Relaxed structures from a DFT study of Si on Al's site at the threading edge (a-type) dislocation in AlN (P63mc)

They can include metastable forms and reference structures, such as a clean host or a free molecule. Learned potentials proposed many of the starting structures, and made any amorphous part.

The defect in the perfect supercell (Al335N336Si), relaxed in r2SCAN:
672
Lattice="17.088 -18.8346 0 20.1949 18.8346 0 0 0 9.9566" pbc="T T T"
N 17.088 -17.041 1.778
N 15.535 -14.355 1.884
N 18.641 -14.355 1.884
N 21.746 -14.352 1.885
N 10.875 -11.66 1.884
N 13.983 -11.663 1.883
N 17.088 -11.663 1.886
N 20.192 -11.663 1.883
N 23.301 -11.66 1.884
N 9.321 -8.969 1.883
N 12.429 -8.971 1.883
N 15.535 -8.97 1.884
N 18.641 -8.97 1.884
N 21.747 -8.971 1.883
N 24.855 -8.969 1.883
N 7.767 -6.278 1.883
N 10.874 -6.279 1.883
N 13.981 -6.279 1.883
N 17.088 -6.279 1.883
N 20.194 -6.279 1.883
N 23.301 -6.279 1.883
N 26.408 -6.278 1.883
N 29.516 -6.278 1.883
N 6.213 -3.587 1.884
N 9.32 -3.588 1.883
N 12.427 -3.588 1.883
N 15.534 -3.588 1.883
N 18.641 -3.588 1.883
N 21.748 -3.588 1.883
N 24.855 -3.588 1.883
N 27.962 -3.588 1.883
N 31.07 -3.587 1.884
N 1.55 -0.894 1.884
N 4.658 -0.895 1.887
N 7.766 -0.897 1.884
N 10.873 -0.897 1.883
N 13.981 -0.897 1.883
N 17.088 -0.897 1.883
N 20.195 -0.897 1.883
N 23.302 -0.897 1.883
N 26.409 -0.897 1.883
N 29.517 -0.897 1.884
N 32.625 -0.895 1.887
N 35.733 -0.894 1.884
N 3.103 1.795 1.884
N 6.21 1.793 1.883
N 9.319 1.794 1.883
N 12.427 1.794 1.883
N 15.534 1.794 1.883
N 18.641 1.794 1.883
N 21.748 1.793 1.883
N 24.856 1.793 1.883
N 27.964 1.793 1.883
N 31.073 1.793 1.883
N 34.18 1.795 1.884
N 7.766 4.484 1.884
N 10.874 4.484 1.883
N 13.981 4.484 1.883
N 17.088 4.484 1.883
N 20.195 4.484 1.883
N 23.302 4.484 1.883
N 26.409 4.484 1.883
N 29.516 4.484 1.884
N 32.624 4.483 1.885
N 9.32 7.175 1.883
N 12.427 7.175 1.883
N 15.534 7.175 1.883
N 18.641 7.175 1.883
N 21.748 7.175 1.883
N 24.855 7.175 1.883
N 27.962 7.175 1.883
N 10.874 9.866 1.883
N 13.981 9.866 1.883
N 17.088 9.866 1.883
N 20.195 9.866 1.883
N 23.302 9.866 1.883
N 26.408 9.866 1.883
N 15.535 12.558 1.883
N 18.642 12.557 1.884
N 21.748 12.557 1.884
N 24.854 12.558 1.883
N 20.195 15.249 1.885
N 17.089 15.251 1.883
N 23.3 15.251 1.883
Al 13.975 -15.244 2.482
Al 17.088 -15.23 2.468
Al 20.201 -15.244 2.482
Al 12.425 -12.554 2.474
Al 15.533 -12.552 2.477
Al 18.642 -12.552 2.477
Al 21.75 -12.554 2.474
Al 10.873 -9.865 2.473
Al 13.981 -9.865 2.473
Al 17.088 -9.863 2.474
Al 20.195 -9.864 2.473
Al 23.302 -9.865 2.473
Al 26.409 -9.865 2.472
Al 9.321 -7.175 2.472
Al 12.428 -7.175 2.472
Al 15.534 -7.174 2.473
Al 18.641 -7.174 2.473
Al 21.748 -7.175 2.472
Al 24.855 -7.175 2.472
Al 27.962 -7.175 2.472
Al 4.661 -4.485 2.473
Al 7.768 -4.485 2.473
Al 10.875 -4.485 2.472
Al 13.981 -4.484 2.472
Al 17.088 -4.484 2.472
Al 20.195 -4.484 2.472
Al 23.301 -4.484 2.472
Al 26.408 -4.485 2.472
Al 29.514 -4.485 2.473
Al 3.111 -1.798 2.477
Al 6.216 -1.795 2.474
Al 9.322 -1.794 2.473
Al 12.428 -1.794 2.472
Al 15.535 -1.794 2.472
Al 18.641 -1.793 2.472
Al 21.748 -1.794 2.472
Al 24.854 -1.794 2.472
Al 27.961 -1.794 2.473
Al 31.066 -1.795 2.474
Al 34.172 -1.797 2.477
Al 1.569 0.888 2.468
Al 4.665 0.895 2.477
Al 7.768 0.896 2.473
Al 10.875 0.897 2.472
Al 13.981 0.897 2.472
Al 17.088 0.897 2.472
Al 20.195 0.897 2.472
Al 23.301 0.897 2.472
Al 26.408 0.896 2.472
Al 29.514 0.896 2.473
Al 32.617 0.895 2.477
Al 35.714 0.888 2.468
Al 6.217 3.588 2.474
Al 9.322 3.587 2.473
Al 12.428 3.587 2.472
Al 15.535 3.587 2.472
Al 18.641 3.587 2.472
Al 21.748 3.587 2.472
Al 24.854 3.587 2.472
Al 27.96 3.587 2.473
Al 31.066 3.588 2.474
Al 7.769 6.279 2.473
Al 10.875 6.278 2.472
Al 13.981 6.278 2.472
Al 17.088 6.278 2.472
Al 20.194 6.278 2.472
Al 23.301 6.278 2.472
Al 26.408 6.278 2.472
Al 29.514 6.279 2.473
Al 12.428 8.969 2.472
Al 15.534 8.968 2.472
Al 18.641 8.968 2.472
Al 21.748 8.968 2.472
Al 24.855 8.968 2.472
Al 27.961 8.969 2.472
Al 13.981 11.659 2.472
Al 17.087 11.658 2.473
Al 20.195 11.658 2.473
Al 23.302 11.658 2.473
Al 26.409 11.659 2.472
Al 15.533 14.349 2.473
Al 18.64 14.347 2.474
Al 21.749 14.347 2.474
Al 20.195 17.034 2.482
N 17.088 -15.257 4.358
N 13.982 -15.248 4.379
N 20.194 -15.248 4.379
N 12.428 -12.557 4.374
N 15.536 -12.562 4.376
N 18.64 -12.562 4.376
N 21.748 -12.557 4.374
N 10.874 -9.866 4.372
N 13.982 -9.868 4.373
N 17.088 -9.868 4.373
N 20.194 -9.868 4.373
N 23.301 -9.866 4.372
N 26.409 -9.866 4.372
N 9.32 -7.175 4.372
N 12.428 -7.176 4.372
N 15.535 -7.176 4.372
N 18.641 -7.176 4.372
N 21.748 -7.176 4.372
N 24.855 -7.175 4.372
N 27.962 -7.175 4.372
N 4.659 -4.483 4.373
N 7.767 -4.484 4.372
N 10.874 -4.485 4.372
N 13.981 -4.485 4.372
N 17.088 -4.485 4.372
N 20.195 -4.485 4.372
N 23.301 -4.485 4.372
N 26.409 -4.484 4.372
N 29.516 -4.484 4.372
N 3.103 -1.79 4.376
N 6.212 -1.793 4.373
N 9.32 -1.794 4.372
N 12.427 -1.794 4.372
N 15.534 -1.794 4.372
N 18.641 -1.794 4.372
N 21.748 -1.794 4.372
N 24.855 -1.794 4.372
N 27.963 -1.794 4.372
N 31.07 -1.793 4.373
N 34.18 -1.79 4.376
N 1.545 0.902 4.358
N 4.655 0.898 4.376
N 7.765 0.897 4.373
N 10.873 0.897 4.372
N 13.98 0.897 4.372
N 17.088 0.897 4.372
N 20.195 0.897 4.372
N 23.302 0.897 4.372
N 26.41 0.897 4.372
N 29.518 0.897 4.373
N 32.627 0.898 4.376
N 35.738 0.902 4.359
N 6.213 3.587 4.374
N 9.32 3.587 4.372
N 12.427 3.587 4.372
N 15.534 3.587 4.372
N 18.641 3.587 4.372
N 21.748 3.587 4.372
N 24.855 3.587 4.372
N 27.962 3.587 4.372
N 31.07 3.587 4.374
N 7.767 6.278 4.373
N 10.874 6.278 4.372
N 13.981 6.278 4.372
N 17.088 6.278 4.372
N 20.195 6.278 4.372
N 23.302 6.278 4.372
N 26.409 6.278 4.372
N 29.516 6.278 4.373
N 12.428 8.969 4.372
N 15.534 8.969 4.372
N 18.641 8.969 4.372
N 21.748 8.969 4.372
N 24.855 8.969 4.372
N 27.962 8.969 4.372
N 13.981 11.66 4.372
N 17.088 11.66 4.372
N 20.195 11.66 4.373
N 23.302 11.66 4.372
N 26.408 11.66 4.372
N 15.536 14.352 4.373
N 18.641 14.351 4.374
N 21.748 14.351 4.374
N 20.195 17.042 4.379
Al 17.088 -17.041 4.958
Al 15.534 -14.351 4.963
Al 18.642 -14.351 4.963
Al 21.753 -14.348 4.964
Al 10.872 -11.658 4.962
Al 13.979 -11.659 4.964
Al 17.088 -11.657 4.963
Al 20.196 -11.659 4.964
Al 23.304 -11.658 4.962
Al 9.32 -8.968 4.962
Al 12.427 -8.968 4.962
Al 15.534 -8.967 4.962
Al 18.642 -8.967 4.962
Al 21.749 -8.968 4.962
Al 24.856 -8.968 4.961
Al 7.767 -6.278 4.962
Al 10.874 -6.278 4.961
Al 13.981 -6.278 4.961
Al 17.088 -6.277 4.962
Al 20.195 -6.277 4.961
Al 23.302 -6.278 4.961
Al 26.408 -6.278 4.961
Al 29.515 -6.279 4.962
Al 6.215 -3.589 4.962
Al 9.321 -3.588 4.962
Al 12.428 -3.587 4.961
Al 15.534 -3.587 4.961
Al 18.641 -3.587 4.961
Al 21.748 -3.587 4.961
Al 24.855 -3.588 4.961
Al 27.961 -3.588 4.962
Al 31.068 -3.589 4.962
Al 1.553 -0.898 4.963
Al 4.663 -0.898 4.963
Al 7.769 -0.897 4.962
Al 10.875 -0.897 4.961
Al 13.981 -0.897 4.961
Al 17.088 -0.897 4.961
Al 20.195 -0.897 4.961
Al 23.301 -0.897 4.961
Al 26.408 -0.897 4.961
Al 29.514 -0.897 4.962
Al 32.62 -0.898 4.963
Al 35.73 -0.898 4.963
Al 3.107 1.794 4.963
Al 6.215 1.794 4.964
Al 9.322 1.794 4.962
Al 12.428 1.794 4.961
Al 15.534 1.794 4.961
Al 18.641 1.794 4.961
Al 21.748 1.793 4.961
Al 24.855 1.793 4.961
Al 27.961 1.794 4.962
Al 31.067 1.794 4.964
Al 34.175 1.794 4.963
Al 7.77 4.485 4.962
Al 10.875 4.485 4.961
Al 13.981 4.484 4.961
Al 17.088 4.484 4.961
Al 20.195 4.484 4.961
Al 23.301 4.484 4.961
Al 26.407 4.484 4.961
Al 29.513 4.485 4.962
Al 32.617 4.487 4.964
Al 9.322 7.176 4.962
Al 12.428 7.175 4.961
Al 15.534 7.175 4.961
Al 18.641 7.174 4.961
Al 21.748 7.174 4.961
Al 24.854 7.175 4.961
Al 27.961 7.176 4.962
Al 10.874 9.866 4.961
Al 13.981 9.865 4.961
Al 17.088 9.864 4.961
Al 20.195 9.864 4.961
Al 23.302 9.864 4.961
Al 26.408 9.866 4.961
Al 15.534 12.556 4.962
Al 18.641 12.553 4.962
Al 21.748 12.554 4.962
Al 24.855 12.556 4.962
Al 17.088 15.245 4.964
Al 20.195 15.241 4.964
Al 23.302 15.245 4.964
N 17.088 -17.041 6.85
N 15.543 -14.359 6.871
N 18.633 -14.359 6.871
N 21.746 -14.352 6.864
N 10.875 -11.66 6.862
N 13.984 -11.664 6.864
N 17.088 -11.661 6.863
N 20.192 -11.664 6.864
N 23.301 -11.66 6.862
N 9.321 -8.969 6.861
N 12.429 -8.971 6.862
N 15.535 -8.97 6.862
N 18.641 -8.97 6.862
N 21.747 -8.971 6.862
N 24.855 -8.969 6.861
N 7.767 -6.278 6.861
N 10.874 -6.279 6.861
N 13.981 -6.279 6.861
N 17.088 -6.279 6.861
N 20.194 -6.279 6.861
N 23.301 -6.279 6.861
N 26.408 -6.278 6.861
N 29.516 -6.278 6.861
N 6.213 -3.587 6.862
N 9.32 -3.588 6.862
N 12.427 -3.588 6.861
N 15.534 -3.588 6.861
N 18.641 -3.588 6.861
N 21.748 -3.588 6.861
N 24.855 -3.588 6.861
N 27.962 -3.588 6.862
N 31.07 -3.587 6.862
N 1.551 -0.886 6.871
N 4.659 -0.896 6.863
N 7.766 -0.897 6.862
N 10.873 -0.897 6.861
N 13.981 -0.897 6.861
N 17.088 -0.897 6.861
N 20.195 -0.897 6.861
N 23.302 -0.897 6.861
N 26.409 -0.897 6.861
N 29.517 -0.897 6.862
N 32.624 -0.896 6.863
N 35.732 -0.886 6.871
N 3.096 1.79 6.871
N 6.209 1.793 6.864
N 9.318 1.793 6.862
N 12.427 1.794 6.861
N 15.534 1.794 6.861
N 18.641 1.794 6.861
N 21.748 1.793 6.861
N 24.856 1.793 6.861
N 27.964 1.793 6.862
N 31.074 1.793 6.864
N 34.187 1.79 6.871
N 7.766 4.484 6.862
N 10.874 4.484 6.861
N 13.981 4.484 6.861
N 17.088 4.484 6.861
N 20.195 4.484 6.861
N 23.302 4.484 6.861
N 26.409 4.484 6.861
N 29.517 4.484 6.862
N 32.624 4.483 6.864
N 9.32 7.175 6.861
N 12.427 7.175 6.861
N 15.534 7.175 6.861
N 18.641 7.175 6.861
N 21.748 7.175 6.861
N 24.855 7.175 6.861
N 27.962 7.175 6.861
N 10.874 9.866 6.861
N 13.981 9.867 6.861
N 17.088 9.866 6.861
N 20.195 9.866 6.861
N 23.302 9.866 6.861
N 26.408 9.866 6.861
N 15.535 12.558 6.862
N 18.641 12.558 6.862
N 21.748 12.557 6.862
N 24.854 12.558 6.862
N 20.195 15.249 6.864
N 17.09 15.252 6.864
N 23.3 15.252 6.864
Al 17.088 -15.26 7.437
Al 13.977 -15.245 7.45
Al 20.199 -15.245 7.45
Al 1.543 0.903 7.437
Al 35.74 0.903 7.437
Al 20.195 17.036 7.45
Al 12.426 -12.555 7.452
Al 15.537 -12.555 7.45
Al 18.639 -12.555 7.45
Al 21.75 -12.555 7.452
Al 10.873 -9.865 7.451
Al 13.982 -9.865 7.451
Al 17.088 -9.863 7.451
Al 20.194 -9.865 7.451
Al 23.302 -9.865 7.451
Al 26.409 -9.865 7.451
Al 9.321 -7.175 7.451
Al 12.428 -7.175 7.451
Al 15.534 -7.174 7.451
Al 18.641 -7.174 7.451
Al 21.748 -7.175 7.451
Al 24.855 -7.175 7.45
Al 27.962 -7.175 7.451
Al 4.661 -4.484 7.451
Al 7.768 -4.485 7.451
Al 10.875 -4.485 7.451
Al 13.981 -4.484 7.45
Al 17.088 -4.484 7.45
Al 20.195 -4.484 7.45
Al 23.301 -4.485 7.45
Al 26.408 -4.485 7.45
Al 29.514 -4.485 7.451
Al 3.109 -1.792 7.45
Al 6.216 -1.795 7.451
Al 9.322 -1.794 7.451
Al 12.428 -1.794 7.45
Al 15.535 -1.794 7.45
Al 18.641 -1.793 7.45
Al 21.748 -1.794 7.45
Al 24.854 -1.794 7.45
Al 27.961 -1.794 7.451
Al 31.067 -1.795 7.451
Al 34.174 -1.792 7.45
Al 4.66 0.894 7.451
Al 7.768 0.896 7.451
Al 10.874 0.897 7.451
Al 13.981 0.897 7.45
Al 17.088 0.897 7.45
Al 20.195 0.897 7.45
Al 23.301 0.897 7.45
Al 26.408 0.896 7.451
Al 29.515 0.896 7.451
Al 32.622 0.894 7.45
Al 6.216 3.588 7.452
Al 9.322 3.587 7.451
Al 12.428 3.587 7.45
Al 15.534 3.587 7.45
Al 18.641 3.587 7.45
Al 21.748 3.587 7.45
Al 24.854 3.587 7.45
Al 27.961 3.587 7.451
Al 31.066 3.588 7.452
Al 7.768 6.279 7.451
Al 10.875 6.278 7.451
Al 13.981 6.278 7.45
Al 17.088 6.278 7.45
Al 20.195 6.278 7.45
Al 23.301 6.278 7.45
Al 26.408 6.278 7.451
Al 29.514 6.279 7.451
Al 12.428 8.969 7.45
Al 15.534 8.968 7.45
Al 18.641 8.968 7.451
Al 21.748 8.968 7.451
Al 24.855 8.968 7.451
Al 27.961 8.969 7.451
Al 13.981 11.659 7.451
Al 17.087 11.658 7.451
Al 20.195 11.658 7.451
Al 23.302 11.658 7.451
Al 26.409 11.66 7.451
Al 18.64 14.348 7.452
Al 21.749 14.348 7.452
Al 15.533 14.35 7.451
N 18.641 3.587 9.35
N 17.088 -15.359 9.385
N 13.983 -15.248 9.351
N 20.193 -15.248 9.351
N 12.43 -12.558 9.352
N 15.544 -12.578 9.352
N 18.631 -12.578 9.352
N 21.746 -12.558 9.352
N 10.875 -9.867 9.351
N 13.984 -9.872 9.351
N 17.088 -9.872 9.352
N 20.191 -9.872 9.351
N 23.301 -9.867 9.351
N 26.408 -9.866 9.35
N 9.32 -7.175 9.35
N 12.429 -7.177 9.351
N 15.535 -7.177 9.351
N 18.641 -7.177 9.351
N 21.747 -7.177 9.351
N 24.855 -7.175 9.35
N 27.962 -7.175 9.35
N 4.657 -4.478 9.351
N 7.766 -4.483 9.351
N 10.874 -4.485 9.35
N 13.981 -4.485 9.35
N 17.088 -4.485 9.35
N 20.194 -4.485 9.35
N 23.301 -4.485 9.35
N 26.409 -4.484 9.35
N 29.517 -4.483 9.351
N 3.094 -1.775 9.352
N 6.208 -1.791 9.352
N 9.319 -1.794 9.351
N 12.427 -1.794 9.35
N 15.534 -1.794 9.35
N 18.641 -1.794 9.35
N 21.748 -1.794 9.35
N 24.856 -1.794 9.35
N 27.964 -1.793 9.351
N 31.074 -1.791 9.352
N 34.189 -1.775 9.352
N 4.637 0.898 9.352
N 7.76 0.897 9.351
N 10.872 0.897 9.351
N 13.98 0.897 9.35
N 17.088 0.897 9.35
N 20.195 0.897 9.35
N 23.302 0.897 9.35
N 26.411 0.897 9.351
N 29.523 0.897 9.351
N 32.646 0.898 9.352
N 1.458 0.952 9.385
N 35.825 0.952 9.385
N 6.211 3.586 9.352
N 9.319 3.587 9.351
N 12.427 3.587 9.35
N 15.534 3.587 9.35
N 21.748 3.587 9.35
N 24.856 3.587 9.35
N 27.963 3.587 9.351
N 31.072 3.586 9.352
N 7.766 6.277 9.351
N 10.874 6.278 9.35
N 13.981 6.278 9.35
N 17.088 6.278 9.35
N 20.195 6.278 9.35
N 23.302 6.278 9.35
N 26.409 6.278 9.35
N 29.517 6.277 9.351
N 12.428 8.97 9.35
N 15.534 8.969 9.35
N 18.641 8.969 9.35
N 21.748 8.969 9.35
N 24.855 8.969 9.35
N 27.962 8.969 9.35
N 13.982 11.662 9.351
N 17.088 11.661 9.351
N 20.195 11.661 9.351
N 23.301 11.661 9.351
N 26.407 11.661 9.351
N 15.538 14.356 9.351
N 18.642 14.353 9.352
N 21.748 14.353 9.352
N 20.195 17.043 9.351
Al 21.755 -14.346 9.942
Al 10.873 -11.658 9.94
Al 13.983 -11.663 9.941
Al 17.088 -11.66 9.945
Al 20.193 -11.663 9.941
Al 23.303 -11.658 9.94
Al 9.32 -8.968 9.94
Al 12.428 -8.97 9.94
Al 15.535 -8.969 9.941
Al 18.641 -8.969 9.941
Al 21.747 -8.97 9.94
Al 24.855 -8.968 9.94
Al 7.767 -6.278 9.94
Al 10.875 -6.279 9.94
Al 13.981 -6.278 9.94
Al 17.088 -6.278 9.94
Al 20.195 -6.278 9.94
Al 23.301 -6.279 9.939
Al 26.408 -6.278 9.94
Al 29.515 -6.278 9.94
Al 6.214 -3.587 9.941
Al 9.321 -3.588 9.94
Al 12.428 -3.588 9.94
Al 15.534 -3.587 9.939
Al 18.641 -3.587 9.939
Al 21.748 -3.588 9.939
Al 24.855 -3.588 9.939
Al 27.961 -3.588 9.94
Al 31.069 -3.587 9.941
Al 4.66 -0.897 9.945
Al 7.767 -0.897 9.941
Al 10.874 -0.897 9.94
Al 13.981 -0.897 9.939
Al 17.088 -0.897 9.939
Al 20.195 -0.897 9.939
Al 23.301 -0.897 9.939
Al 26.408 -0.897 9.94
Al 29.515 -0.897 9.941
Al 32.623 -0.897 9.945
Al 6.21 1.794 9.941
Al 9.319 1.794 9.94
Al 12.427 1.794 9.939
Al 15.534 1.794 9.939
Al 18.641 1.794 9.939
Al 21.748 1.794 9.939
Al 24.855 1.793 9.939
Al 27.963 1.793 9.94
Al 31.072 1.794 9.941
Al 7.769 4.485 9.94
Al 10.875 4.484 9.94
Al 13.981 4.484 9.939
Al 17.088 4.484 9.939
Al 20.195 4.484 9.939
Al 23.301 4.484 9.939
Al 26.408 4.484 9.94
Al 29.513 4.485 9.94
Al 32.616 4.488 9.942
Al 9.321 7.175 9.94
Al 12.428 7.175 9.939
Al 15.534 7.175 9.939
Al 18.641 7.174 9.939
Al 21.748 7.174 9.939
Al 24.855 7.175 9.939
Al 27.961 7.176 9.94
Al 10.874 9.866 9.94
Al 13.981 9.866 9.939
Al 17.088 9.865 9.94
Al 20.195 9.865 9.94
Al 23.302 9.865 9.94
Al 26.408 9.866 9.94
Al 15.535 12.558 9.94
Al 18.641 12.554 9.94
Al 21.749 12.554 9.94
Al 24.854 12.558 9.94
Al 17.09 15.25 9.941
Al 20.195 15.239 9.942
Al 23.3 15.25 9.941
Si 17.088 -17.041 9.953
Al 15.518 -14.357 9.951
Al 18.658 -14.357 9.951
Al 1.54 -0.908 9.951
Al 35.743 -0.908 9.951
Al 3.11 1.811 9.951
Al 34.173 1.81 9.951
